Relaxed structures: I4/mmm Ba2ZrO4(001) on Fm-3m NaBr(100)

1 cell of Ba2ZrO4(001) on 1 of NaBr(100), with [100] along [011]; the film is strained by −0.4% and −0.4% in the plane and +0.5% along its normal. The learned potential PET-MAD placed the film on the substrate, for up to three pairs of terminations. DFT then relaxed up to 6 Å on each side of the interface, with the rest of the substrate held and the rest of the film rigid, and the same atoms of each slab alone.

The interface (6 Ba, 7 Br, 7 Na, 12 O and 3 Zr atoms), relaxed in r2SCAN+rVV10:
35
Lattice="4.165 0 0 0 4.165 0 0 0 51.84" pbc="T T F"
Br 2.084 2.077 6.8
Na 0.003 4.162 6.929
Na 2.091 2.085 9.791
Br 0 4.162 9.828
Na 0 0 12.761
Br 2.083 2.083 12.761
Br 0 0 15.706
Na 2.083 2.083 15.706
Na 0 0 18.651
Br 2.083 2.083 18.651
Na 2.087 2.076 21.539
Br 0.004 4.158 21.636
Br 2.09 2.07 24.424
Na 0.008 4.151 24.902
O 0.01 4.149 27.389
Ba 2.093 2.064 27.578
O 0.011 2.065 29.508
Zr 0.011 4.147 29.493
O 2.093 4.147 29.508
Ba 2.093 2.064 31.51
O 0.011 4.147 31.627
O 2.094 2.063 34.122
Ba 0.011 4.145 34.252
O 0.011 2.06 36.248
Zr 2.094 2.063 36.247
O 2.093 4.146 36.246
Ba 0.011 4.145 38.241
O 2.094 2.063 38.372
O 0.006 4.154 40.845
Ba 2.091 2.064 40.983
O 0.004 2.066 42.994
Zr 0.009 4.148 42.998
O 2.09 4.142 42.994
Ba 2.098 2.066 44.954
O 0 4.15 45.067

The strained slab of I4/mmm Ba2ZrO4(001) alone (6 Ba, 12 O and 3 Zr atoms), relaxed in r2SCAN+rVV10:
21
Lattice="4.165 0 0 0 4.165 0 0 0 30.72" pbc="T T F"
O 0.014 4.142 6.533
Ba 2.098 2.061 6.647
O 0.015 2.059 8.607
Zr 0.015 4.142 8.604
O 2.097 4.14 8.607
Ba 2.098 2.059 10.625
O 0.014 4.143 10.749
O 2.099 2.059 13.236
Ba 0.017 4.14 13.366
O 0.017 2.055 15.362
Zr 2.099 2.058 15.36
O 2.099 4.141 15.36
Ba 0.017 4.14 17.355
O 2.099 2.059 17.485
O 0.012 4.149 19.959
Ba 2.097 2.059 20.096
O 0.009 2.061 22.107
Zr 0.014 4.143 22.112
O 2.095 4.137 22.108
Ba 2.103 2.061 24.068
O 0.006 4.145 24.181
